Relaxed surfaces of NbRhGe (Pnma)

Miller indices refer to the conventional cell with roughly a = 6.5 Å, b = 3.8 Å, c = 7.4 Å. A slab's termination, or an adsorbate's site, needn't be the most stable one. Unless it was free, the lattice is the bulk crystal's, which may come from another functional.

A (210) slab with Ge8 beyond the crystal's formula (Ge24Nb16Rh16), relaxed in r2SCAN+rVV10:
56
Lattice="7.4176 0 0 0 10.0107 0 0 0 26.151" pbc="T T F"
Ge 6.895 1.265 7.476
Ge 4.231 6.27 7.476
Ge 4.513 1.664 7.626
Ge 6.613 6.669 7.626
Ge 0.919 3.289 8.651
Ge 2.79 8.294 8.651
Nb 1.406 0.69 9.068
Nb 2.303 5.695 9.068
Rh 3.231 2.775 9.33
Rh 0.477 7.78 9.33
Rh 4.124 0.115 9.502
Rh 7.003 5.121 9.502
Ge 4.64 4.672 9.827
Ge 6.487 9.677 9.827
Nb 6.072 2.363 9.907
Nb 5.054 7.369 9.907
Ge 2.838 1.166 11.286
Ge 0.871 6.171 11.286
Nb 1.336 3.493 11.374
Nb 2.373 8.498 11.374
Rh 0.438 0.678 11.694
Rh 3.271 5.684 11.694
Rh 4.188 3.083 11.907
Rh 6.938 8.088 11.907
Nb 5.105 0.166 12.264
Nb 6.022 5.172 12.264
Ge 6.509 2.541 12.535
Ge 4.617 7.546 12.535
Ge 2.801 4.162 13.616
Ge 0.908 9.168 13.616
Nb 2.313 1.531 13.887
Nb 1.396 6.536 13.887
Rh 0.48 3.62 14.244
Rh 3.229 8.625 14.244
Rh 6.979 1.019 14.457
Rh 4.147 6.025 14.457
Nb 5.044 3.21 14.777
Nb 6.082 8.216 14.777
Ge 4.58 0.532 14.865
Ge 6.547 5.537 14.865
Nb 2.363 4.34 16.243
Nb 1.345 9.345 16.243
Ge 0.931 2.031 16.324
Ge 2.778 7.036 16.324
Rh 3.294 1.582 16.649
Rh 0.415 6.587 16.649
Rh 6.94 3.928 16.821
Rh 4.186 8.933 16.821
Nb 6.012 1.008 17.083
Nb 5.115 6.013 17.083
Ge 4.628 3.414 17.5
Ge 6.499 8.419 17.5
Ge 2.905 0.034 18.525
Ge 0.804 5.039 18.525
Ge 0.522 0.433 18.675
Ge 3.187 5.438 18.675

A (210) slab with Ge4 beyond the crystal's formula (Ge20Nb16Rh16), relaxed in r2SCAN+rVV10:
52
Lattice="7.4176 0 0 0 10.0107 0 0 0 25.772" pbc="T T F"
Ge 6.541 3.681 7.536
Ge 4.586 8.687 7.536
Ge 0.924 0.274 8.441
Ge 2.785 5.279 8.441
Nb 2.33 2.718 8.979
Nb 1.379 7.723 8.979
Rh 0.467 4.865 9.136
Rh 3.242 9.871 9.136
Rh 7.06 2.157 9.32
Rh 4.066 7.162 9.32
Ge 4.687 1.758 9.563
Ge 6.439 6.763 9.563
Nb 4.989 4.419 9.699
Nb 6.138 9.424 9.699
Ge 0.858 3.285 11.109
Ge 2.851 8.291 11.109
Nb 1.335 0.605 11.22
Nb 2.374 5.61 11.22
Rh 3.258 2.747 11.497
Rh 0.451 7.752 11.497
Rh 4.178 0.188 11.741
Rh 6.948 5.193 11.741
Nb 6.019 2.245 12.063
Nb 5.107 7.251 12.063
Ge 4.631 4.605 12.311
Ge 6.495 9.61 12.311
Ge 2.787 1.249 13.461
Ge 0.922 6.255 13.461
Nb 1.399 3.609 13.709
Nb 2.31 8.614 13.709
Rh 0.47 0.661 14.031
Rh 3.239 5.666 14.031
Rh 4.16 3.107 14.275
Rh 6.967 8.112 14.275
Nb 5.044 0.244 14.552
Nb 6.083 5.249 14.552
Ge 6.559 2.569 14.663
Ge 4.567 7.574 14.663
Nb 2.429 1.435 16.073
Nb 1.28 6.441 16.073
Ge 2.73 4.096 16.209
Ge 0.979 9.101 16.209
Rh 0.357 3.698 16.452
Rh 3.352 8.703 16.452
Rh 6.951 0.989 16.636
Rh 4.176 5.994 16.636
Nb 5.088 3.136 16.793
Nb 6.039 8.142 16.793
Ge 4.633 0.575 17.331
Ge 6.494 5.58 17.331
Ge 0.877 2.173 18.236
Ge 2.832 7.178 18.236

A (210) slab with Ge10Nb2 beyond the crystal's formula (Ge42Nb34Rh32), relaxed in r2SCAN+rVV10:
108
Lattice="10.0107 0 0 0 14.8352 0 0 0 28.4523" pbc="T T F"
Ge 1.676 7.735 8.292
Ge 1.624 10.279 8.692
Ge 1.608 2.898 8.805
Ge 6.798 8.34 8.761
Ge 6.594 0.875 8.881
Nb 9.38 8.814 8.879
Ge 3.299 6.474 9.734
Ge 8.212 4.586 9.761
Ge 8.121 12.022 9.795
Ge 3.14 13.935 9.782
Nb 0.551 6.14 10.192
Nb 5.696 5.084 10.305
Nb 5.567 12.521 10.317
Nb 0.567 13.427 10.308
Rh 2.781 4.194 10.423
Rh 2.745 11.575 10.413
Rh 7.854 6.913 10.484
Rh 7.77 14.351 10.48
Rh 0.078 3.32 10.585
Rh 5.194 7.818 10.554
Rh 0.027 10.727 10.603
Rh 5.059 0.357 10.656
Ge 9.669 0.965 10.945
Ge 4.666 2.747 10.914
Ge 4.65 10.148 10.94
Nb 2.318 1.295 11.042
Nb 7.322 2.415 11.038
Nb 2.307 8.735 10.965
Nb 7.301 9.784 11.063
Ge 9.669 8.377 11.355
Ge 1.197 4.57 12.324
Ge 6.178 6.561 12.427
Ge 1.195 12.003 12.419
Nb 8.537 5.041 12.526
Nb 3.519 6.124 12.504
Nb 3.511 13.484 12.526
Ge 6.204 13.975 12.452
Nb 8.548 12.437 12.565
Rh 5.694 4.16 12.845
Rh 0.726 6.915 12.931
Rh 5.682 11.578 12.854
Rh 0.662 14.386 12.852
Rh 3.095 3.239 13.028
Rh 3.098 10.663 13.028
Rh 8.111 0.477 13.074
Rh 8.059 7.866 13.129
Nb 5.181 1.407 13.399
Nb 0.188 2.323 13.406
Nb 5.168 8.825 13.398
Nb 0.198 9.835 13.516
Ge 2.544 0.914 13.647
Ge 2.544 8.369 13.633
Ge 7.556 2.798 13.663
Ge 7.543 10.209 13.702
Ge 4.165 4.626 14.75
Ge 9.164 6.466 14.819
Ge 4.152 12.037 14.789
Ge 9.164 13.921 14.805
Nb 1.499 5 14.937
Nb 1.509 12.513 15.046
Nb 6.54 6.01 15.055
Nb 6.527 13.428 15.054
Rh 3.649 6.97 15.323
Rh 8.611 4.172 15.425
Rh 8.614 11.596 15.424
Rh 3.597 14.359 15.378
Rh 0.972 7.92 15.522
Rh 1.035 0.449 15.6
Rh 6.026 3.257 15.598
Rh 6.015 10.676 15.608
Nb 8.197 1.351 15.927
Nb 3.16 2.398 15.887
Nb 8.189 8.711 15.948
Nb 3.172 9.794 15.926
Ge 5.504 0.86 16.001
Ge 0.502 2.833 16.033
Ge 5.53 8.274 16.026
Ge 0.5 10.265 16.128
Ge 2.039 6.459 17.098
Nb 4.407 5.051 17.389
Nb 4.386 12.42 17.415
Nb 9.391 13.541 17.41
Ge 7.058 4.687 17.512
Nb 9.401 6.1 17.488
Ge 7.042 12.088 17.538
Ge 2.039 13.871 17.507
Rh 1.671 4.109 17.85
Rh 6.649 14.479 17.796
Rh 6.514 7.017 17.898
Rh 1.619 11.516 17.867
Rh 3.938 0.484 17.972
Rh 8.964 3.261 18.039
Rh 3.854 7.922 17.968
Rh 8.927 10.641 18.029
Nb 1.131 1.408 18.144
Nb 6.141 2.314 18.135
Nb 6.012 9.751 18.147
Nb 1.147 8.695 18.26
Ge 8.568 0.9 18.67
Ge 3.587 2.813 18.657
Ge 8.41 8.361 18.718
Ge 3.496 10.249 18.691
Nb 2.328 6.021 19.574
Ge 0.089 11.938 19.647
Ge 5.115 13.961 19.571
Ge 4.911 6.495 19.691
Ge 0.074 4.556 19.76
Ge 0.022 7.1 20.16

A (210) slab with Ge6 beyond the crystal's formula (Ge38Nb32Rh32), relaxed in r2SCAN+rVV10:
102
Lattice="10.0107 0 0 0 14.8352 0 0 0 25.772" pbc="T T F"
Ge 3.709 0.84 7.533
Ge 8.708 2.857 7.535
Ge 8.703 10.246 7.552
Ge 5.27 4.612 8.414
Ge 0.354 6.507 8.432
Ge 0.264 13.921 8.444
Ge 5.248 12.009 8.472
Nb 2.725 5.127 8.981
Nb 7.757 6.037 8.952
Nb 2.705 12.508 8.977
Nb 7.713 13.453 8.984
Rh 9.874 4.191 9.137
Rh 9.887 11.595 9.14
Rh 4.878 14.348 9.149
Rh 4.866 6.898 9.213
Rh 2.161 0.363 9.311
Rh 7.17 3.354 9.305
Rh 7.166 10.76 9.314
Rh 2.251 7.791 9.392
Ge 6.765 8.382 9.523
Ge 1.781 10.13 9.49
Ge 6.763 0.984 9.572
Ge 1.759 2.744 9.58
Nb 9.426 1.283 9.698
Nb 4.42 2.413 9.688
Nb 9.445 8.679 9.699
Nb 4.411 9.768 9.755
Ge 8.276 4.582 11.109
Ge 8.291 11.978 11.105
Ge 3.283 13.989 11.107
Nb 5.589 5.078 11.157
Nb 0.602 6.116 11.201
Ge 3.272 6.532 11.178
Nb 5.601 12.443 11.222
Nb 0.606 13.502 11.224
Rh 2.752 4.144 11.505
Rh 7.752 6.976 11.489
Rh 2.735 11.579 11.48
Rh 7.753 14.381 11.494
Rh 5.196 0.477 11.744
Rh 0.171 3.242 11.72
Rh 0.188 10.649 11.734
Rh 5.189 7.901 11.757
Nb 2.231 8.827 12.025
Nb 7.236 9.728 12.048
Nb 2.249 1.409 12.075
Nb 7.259 2.311 12.068
Ge 9.612 0.927 12.312
Ge 4.622 2.804 12.305
Ge 9.6 8.351 12.327
Ge 4.602 10.222 12.35
Ge 1.252 4.613 13.422
Ge 6.265 6.484 13.445
Ge 1.232 12.031 13.467
Ge 6.253 13.908 13.46
Nb 8.629 5.108 13.724
Nb 3.623 6.009 13.747
Nb 8.606 12.524 13.704
Nb 3.606 13.427 13.697
Rh 5.666 4.186 14.038
Rh 0.665 6.934 14.015
Rh 0.658 14.358 14.028
Rh 5.683 11.593 14.052
Rh 8.112 0.454 14.278
Rh 3.119 3.256 14.292
Rh 8.112 7.859 14.283
Rh 3.102 10.691 14.266
Nb 5.248 1.333 14.548
Nb 0.253 2.392 14.55
Ge 2.582 8.303 14.594
Nb 5.252 8.72 14.571
Nb 0.265 9.757 14.615
Ge 2.571 0.847 14.665
Ge 7.574 2.857 14.667
Ge 7.589 10.253 14.663
Nb 1.443 5.067 16.017
Nb 6.42 6.156 16.072
Nb 1.434 12.423 16.084
Nb 6.439 13.552 16.074
Ge 9.1 6.454 16.249
Ge 4.095 12.091 16.192
Ge 9.102 13.851 16.2
Ge 4.073 4.705 16.282
Rh 3.603 7.044 16.38
Rh 8.698 4.075 16.458
Rh 8.695 11.481 16.467
Rh 3.693 14.472 16.461
Rh 0.976 0.487 16.623
Rh 5.978 3.241 16.632
Rh 0.988 7.937 16.559
Rh 5.991 10.645 16.635
Nb 8.151 1.383 16.788
Nb 3.149 2.327 16.795
Nb 8.108 8.799 16.82
Nb 3.129 9.708 16.791
Ge 5.59 0.914 17.328
Ge 0.606 2.827 17.3
Ge 5.501 8.328 17.34
Ge 0.584 10.223 17.358
Ge 7.162 4.589 18.22
Ge 7.157 11.978 18.237
Ge 2.145 13.996 18.239

A (210) slab with Ge8Rh4 beyond the crystal's formula (Ge24Nb16Rh20), relaxed in r2SCAN+rVV10:
60
Lattice="7.4176 0 0 0 10.0107 0 0 0 26.9332" pbc="T T F"
Ge 0.053 3.269 7.693
Ge 3.656 8.275 7.693
Ge 4.934 0.95 7.925
Ge 6.192 5.955 7.925
Rh 4.989 3.574 8.143
Rh 6.137 8.58 8.143
Ge 0.76 0.169 8.881
Ge 2.949 5.174 8.881
Nb 2.281 2.544 9.217
Nb 1.428 7.549 9.217
Rh 0.557 4.879 9.617
Rh 3.152 9.884 9.617
Rh 6.921 2.133 9.846
Rh 4.205 7.139 9.846
Ge 4.568 1.766 10.424
Nb 5.094 4.458 10.398
Ge 6.558 6.771 10.424
Nb 6.033 9.463 10.398
Ge 0.928 3.245 11.505
Ge 2.781 8.25 11.505
Nb 1.21 0.576 11.679
Nb 2.498 5.581 11.679
Rh 3.269 2.845 12.144
Rh 0.439 7.85 12.144
Rh 4.14 0.102 12.282
Rh 6.986 5.108 12.282
Nb 6.097 2.299 12.739
Nb 5.03 7.305 12.739
Ge 4.682 4.664 13.021
Ge 6.444 9.669 13.021
Ge 2.735 1.191 13.912
Ge 0.973 6.196 13.912
Nb 1.321 3.555 14.194
Nb 2.388 8.56 14.194
Rh 0.432 0.747 14.651
Rh 3.277 5.752 14.651
Rh 4.148 3.009 14.789
Rh 6.978 8.015 14.789
Nb 4.919 0.273 15.254
Nb 6.207 5.278 15.254
Ge 6.49 2.609 15.428
Ge 4.637 7.614 15.428
Nb 2.324 1.397 16.535
Ge 2.849 4.088 16.509
Nb 1.385 6.402 16.535
Ge 0.86 9.093 16.509
Rh 0.496 3.721 17.087
Rh 3.213 8.726 17.087
Rh 6.861 0.975 17.316
Rh 4.266 5.981 17.316
Nb 5.136 3.31 17.716
Nb 5.99 8.316 17.716
Ge 4.468 0.68 18.052
Ge 6.658 5.686 18.052
Rh 2.428 2.28 18.791
Rh 1.28 7.285 18.791
Ge 2.483 4.904 19.008
Ge 1.225 9.91 19.008
Ge 7.365 2.585 19.24
Ge 3.761 7.59 19.24

A (210) slab with Ge2 beyond the crystal's formula (Ge18Nb16Rh16), relaxed in r2SCAN+rVV10:
50
Lattice="7.4176 0 0 0 10.0107 0 0 0 25.772" pbc="T T F"
Ge 6.554 0.788 7.549
Ge 0.878 7.328 8.441
Ge 2.806 2.423 8.45
Nb 1.418 4.804 8.972
Nb 2.319 9.824 8.959
Rh 0.479 1.953 9.145
Rh 3.19 6.948 9.216
Rh 7.05 9.252 9.301
Rh 4.09 4.333 9.392
Ge 6.44 3.863 9.501
Ge 4.675 8.848 9.531
Nb 4.978 1.514 9.7
Nb 6.048 6.493 9.745
Ge 0.865 0.344 11.107
Nb 2.403 2.684 11.211
Ge 2.827 5.353 11.174
Nb 1.357 7.664 11.159
Rh 0.436 4.814 11.49
Rh 3.261 9.834 11.489
Rh 6.943 2.25 11.724
Rh 4.201 7.273 11.753
Nb 5.122 4.318 12.032
Nb 6.015 9.325 12.053
Ge 4.644 1.673 12.326
Ge 6.534 6.696 12.337
Ge 0.883 3.314 13.435
Ge 2.774 8.338 13.446
Nb 1.403 0.686 13.719
Nb 2.295 5.693 13.74
Rh 3.216 2.738 14.019
Rh 0.475 7.761 14.048
Rh 4.156 0.177 14.283
Rh 6.981 5.197 14.282
Nb 6.061 2.347 14.613
Ge 4.591 4.658 14.598
Nb 5.015 7.327 14.561
Ge 6.553 9.667 14.665
Nb 1.37 3.518 16.027
Nb 2.44 8.497 16.072
Ge 2.743 1.163 16.241
Ge 0.978 6.147 16.271
Rh 3.328 5.678 16.38
Rh 0.367 0.759 16.471
Rh 4.227 3.063 16.556
Rh 6.938 8.057 16.627
Nb 5.098 0.187 16.813
Nb 6 5.207 16.8
Ge 6.54 2.683 17.331
Ge 4.612 7.588 17.322
Ge 0.863 9.222 18.223

A (210) slab with Ge6Nb2 beyond the crystal's formula (Ge22Nb18Rh16), relaxed in r2SCAN+rVV10:
56
Lattice="7.4176 0 0 0 10.0107 0 0 0 28.4523" pbc="T T F"
Ge 7.13 1.673 8.266
Ge 4.579 1.603 8.664
Ge 6.497 6.78 8.766
Nb 6.085 9.376 8.858
Ge 0.946 3.261 9.74
Ge 2.832 8.15 9.785
Nb 1.282 0.523 10.196
Nb 2.325 5.655 10.327
Rh 3.261 2.727 10.37
Rh 0.504 7.829 10.496
Rh 4.132 0.011 10.558
Rh 7.026 5.173 10.554
Ge 4.677 4.631 10.901
Nb 6.097 2.287 10.955
Nb 5.052 7.28 11.05
Ge 6.455 9.651 11.353
Ge 2.829 1.185 12.302
Ge 0.847 6.168 12.446
Nb 1.315 3.497 12.473
Nb 2.381 8.55 12.538
Rh 3.257 5.688 12.846
Rh 0.494 0.716 12.928
Rh 4.166 3.084 12.984
Rh 6.958 8.054 13.138
Nb 5.984 5.164 13.382
Nb 4.986 0.222 13.51
Ge 6.471 2.552 13.62
Ge 4.606 7.56 13.702
Ge 2.812 4.149 14.75
Ge 0.947 9.156 14.832
Nb 2.431 1.476 14.942
Nb 1.434 6.545 15.07
Rh 0.46 3.654 15.315
Rh 6.923 0.981 15.524
Rh 3.252 8.624 15.469
Rh 4.16 6.02 15.607
Nb 5.037 3.158 15.914
Ge 6.571 5.541 16.006
Nb 6.103 8.211 15.979
Ge 4.589 0.513 16.15
Ge 0.962 2.057 17.099
Nb 2.366 4.428 17.403
Nb 1.321 9.422 17.497
Ge 2.741 7.078 17.551
Rh 3.286 1.686 17.895
Rh 0.391 6.535 17.898
Rh 6.914 3.879 17.956
Nb 5.092 6.053 18.125
Rh 4.157 8.981 18.082
Nb 6.136 1.174 18.256
Ge 4.586 3.559 18.667
Ge 6.471 8.447 18.712
Nb 1.332 2.332 19.594
Ge 0.921 4.929 19.687
Ge 2.839 0.095 19.789
Ge 0.288 0.024 20.187

A (210) slab with Ge4Nb2 beyond the crystal's formula (Ge22Nb20Rh18), relaxed in r2SCAN+rVV10:
60
Lattice="7.4176 0 0 0 10.0107 0 0 0 25.9859" pbc="T T F"
Ge 0.945 0.449 7.159
Ge 2.828 5.31 7.3
Nb 2.268 2.735 7.818
Ge 3.403 9.719 7.848
Nb 1.375 7.826 7.855
Rh 0.523 4.886 8.086
Rh 4.071 7.276 8.191
Rh 7.002 2.265 8.269
Ge 6.435 6.794 8.405
Ge 4.663 1.805 8.462
Nb 5.054 4.476 8.625
Nb 6.296 9.468 8.603
Nb 1.357 0.514 9.959
Ge 0.891 3.238 10.019
Nb 2.352 5.56 10.001
Ge 2.806 8.208 10.041
Rh 3.267 2.711 10.374
Rh 0.431 7.708 10.412
Rh 4.195 0.131 10.52
Rh 6.904 5.161 10.603
Nb 6.022 2.271 10.959
Nb 5.115 7.28 10.972
Ge 4.577 4.622 11.202
Ge 6.533 9.626 11.198
Ge 2.787 1.191 12.299
Ge 0.928 6.198 12.333
Nb 1.323 3.569 12.565
Nb 2.379 8.586 12.574
Rh 0.455 0.725 12.883
Rh 3.262 5.737 12.908
Rh 4.156 3.044 13.078
Rh 6.963 8.057 13.103
Nb 5.039 0.195 13.412
Nb 6.094 5.212 13.421
Ge 6.49 2.584 13.653
Ge 4.631 7.59 13.687
Ge 2.84 4.159 14.784
Ge 0.884 9.166 14.788
Nb 2.303 1.501 15.014
Nb 1.395 6.51 15.027
Rh 0.514 3.62 15.382
Rh 3.223 8.65 15.466
Rh 6.987 1.073 15.574
Rh 4.151 6.071 15.612
Ge 4.612 0.573 15.945
Nb 5.065 3.221 15.985
Ge 6.527 5.543 15.966
Nb 6.06 8.267 16.027
Nb 2.363 4.305 17.361
Nb 1.122 9.324 17.383
Ge 2.755 6.977 17.524
Ge 0.983 1.987 17.58
Rh 0.416 6.516 17.716
Rh 3.346 1.505 17.795
Rh 6.894 3.895 17.9
Nb 6.043 0.955 18.131
Ge 4.014 9.073 18.137
Nb 5.15 6.046 18.168
Ge 4.59 3.471 18.686
Ge 6.473 8.332 18.827

A (210) slab with Ge8Nb4 beyond the crystal's formula (Ge24Nb20Rh16), relaxed in r2SCAN+rVV10:
60
Lattice="7.4176 0 0 0 10.0107 0 0 0 26.9332" pbc="T T F"
Ge 4.131 3.936 7.434
Ge 6.996 8.941 7.434
Ge 6.619 3.822 7.833
Ge 4.507 8.827 7.833
Nb 5.197 1.522 8.028
Nb 5.93 6.527 8.028
Ge 0.957 0.359 8.964
Ge 2.752 5.364 8.964
Nb 2.506 2.721 9.399
Nb 1.203 7.727 9.399
Rh 0.471 4.904 9.646
Rh 3.238 9.909 9.646
Rh 7.029 2.169 9.777
Rh 4.097 7.175 9.777
Nb 5.026 4.359 10.224
Nb 6.1 9.364 10.224
Ge 4.684 1.698 10.545
Ge 6.442 6.703 10.545
Ge 0.917 3.277 11.546
Ge 2.792 8.283 11.546
Nb 1.309 0.609 11.734
Nb 2.4 5.615 11.734
Rh 3.235 2.806 12.148
Rh 0.474 7.811 12.148
Rh 4.156 0.113 12.331
Rh 6.971 5.118 12.331
Nb 6.121 2.319 12.72
Nb 5.005 7.325 12.72
Ge 4.639 4.652 12.906
Ge 6.487 9.657 12.906
Ge 2.779 1.202 14.027
Ge 0.93 6.208 14.027
Nb 1.297 3.535 14.214
Nb 2.412 8.54 14.214
Rh 0.447 0.736 14.602
Rh 3.262 5.741 14.602
Rh 4.183 3.048 14.785
Rh 6.943 8.054 14.785
Nb 5.017 0.239 15.2
Nb 6.109 5.245 15.2
Ge 6.501 2.577 15.387
Ge 4.626 7.582 15.387
Ge 2.733 4.156 16.388
Ge 0.975 9.162 16.388
Nb 2.391 1.496 16.71
Nb 1.318 6.501 16.71
Rh 0.389 3.685 17.156
Rh 3.32 8.69 17.156
Rh 6.947 0.95 17.287
Rh 4.179 5.955 17.287
Nb 4.912 3.133 17.535
Nb 6.215 8.138 17.535
Ge 4.666 0.49 17.969
Ge 6.461 5.495 17.969
Nb 2.221 4.332 18.905
Nb 1.488 9.338 18.905
Ge 0.799 2.032 19.1
Ge 2.91 7.037 19.1
Ge 3.287 1.918 19.499
Ge 0.422 6.923 19.499

A (210) slab with Ge2Rh4 beyond the crystal's formula (Ge20Nb18Rh22), relaxed in r2SCAN+rVV10:
60
Lattice="7.4176 0 0 0 10.0107 0 0 0 25.9859" pbc="T T F"
Ge 0.979 0.224 7.385
Ge 2.88 5.395 7.382
Nb 2.385 2.764 7.884
Rh 1.483 7.574 7.933
Rh 3.253 9.812 8.04
Rh 0.559 4.79 8.057
Rh 7.098 2.208 8.213
Rh 4.272 7.298 8.274
Ge 4.734 1.698 8.398
Ge 6.606 6.737 8.434
Nb 5.138 4.363 8.602
Nb 6.186 9.42 8.669
Ge 2.742 8.3 9.902
Ge 0.857 3.286 10.011
Nb 2.298 5.647 10.034
Nb 1.318 0.592 10.092
Rh 3.241 2.732 10.348
Rh 0.373 7.763 10.445
Rh 4.196 0.158 10.591
Rh 6.884 5.185 10.604
Nb 5.03 7.292 10.911
Nb 6.007 2.27 10.951
Ge 4.547 4.634 11.169
Ge 6.486 9.652 11.259
Ge 2.803 1.195 12.341
Ge 0.924 6.199 12.347
Nb 2.403 8.545 12.496
Nb 1.339 3.569 12.573
Rh 0.472 0.728 12.907
Rh 3.257 5.72 12.911
Rh 4.16 3.061 13.075
Rh 6.945 8.053 13.079
Nb 6.079 5.212 13.413
Nb 5.015 0.236 13.49
Ge 6.493 2.582 13.639
Ge 4.615 7.586 13.645
Ge 0.932 9.139 14.726
Ge 2.871 4.148 14.817
Nb 1.411 6.512 15.035
Nb 2.387 1.489 15.075
Rh 0.534 3.596 15.382
Rh 3.222 8.623 15.395
Rh 7.044 1.018 15.541
Rh 4.177 6.049 15.638
Nb 6.1 8.189 15.893
Nb 5.12 3.135 15.952
Ge 6.561 5.496 15.975
Ge 4.676 0.481 16.083
Nb 1.232 9.372 17.317
Nb 2.279 4.418 17.384
Ge 0.812 2.044 17.552
Ge 2.684 7.083 17.588
Rh 3.145 1.483 17.712
Rh 0.319 6.573 17.773
Rh 6.859 3.991 17.929
Rh 4.164 8.98 17.946
Rh 5.934 1.207 18.053
Nb 5.033 6.017 18.101
Ge 4.537 3.387 18.604
Ge 6.439 8.557 18.601

A (210) slab with Ge4Rh8 beyond the crystal's formula (Ge20Nb16Rh24), relaxed in r2SCAN+rVV10:
60
Lattice="7.4176 0 0 0 10.0107 0 0 0 25.9859" pbc="T T F"
Ge 0.874 0.311 7.414
Ge 2.834 5.316 7.414
Rh 2.154 2.415 7.947
Rh 1.555 7.421 7.947
Rh 0.554 4.702 8.041
Rh 3.155 9.707 8.041
Rh 6.805 2.264 8.282
Rh 4.322 7.27 8.282
Ge 4.464 1.694 8.425
Ge 6.662 6.699 8.425
Nb 5.058 4.402 8.688
Nb 6.068 9.408 8.688
Ge 0.966 3.285 9.923
Ge 2.743 8.29 9.923
Nb 1.373 0.633 10.053
Nb 2.336 5.638 10.053
Rh 3.327 2.754 10.435
Rh 0.382 7.76 10.435
Rh 4.22 0.149 10.588
Rh 6.906 5.155 10.588
Nb 6.079 2.264 10.877
Nb 5.047 7.27 10.877
Ge 4.59 4.65 11.248
Ge 6.536 9.655 11.248
Ge 2.795 1.187 12.349
Ge 0.914 6.192 12.349
Nb 1.315 3.547 12.511
Nb 2.394 8.553 12.511
Rh 0.47 0.737 12.914
Rh 3.238 5.743 12.914
Rh 4.179 3.039 13.071
Rh 6.947 8.044 13.071
Nb 5.024 0.228 13.475
Nb 6.103 5.234 13.475
Ge 6.504 2.589 13.637
Ge 4.623 7.595 13.637
Ge 2.827 4.132 14.738
Ge 0.882 9.137 14.738
Nb 2.37 1.512 15.109
Nb 1.338 6.517 15.109
Rh 0.511 3.627 15.398
Rh 3.197 8.632 15.398
Rh 7.036 1.022 15.551
Rh 4.09 6.027 15.551
Nb 5.082 3.143 15.933
Nb 6.045 8.148 15.933
Ge 4.675 0.491 16.063
Ge 6.452 5.497 16.063
Nb 2.36 4.379 17.298
Nb 1.349 9.384 17.298
Ge 0.755 2.082 17.561
Ge 2.954 7.087 17.561
Rh 3.096 1.512 17.703
Rh 0.613 6.517 17.703
Rh 6.864 4.08 17.945
Rh 4.262 9.085 17.945
Rh 5.862 1.36 18.039
Rh 5.264 6.366 18.039
Ge 4.583 3.465 18.572
Ge 6.543 8.471 18.572
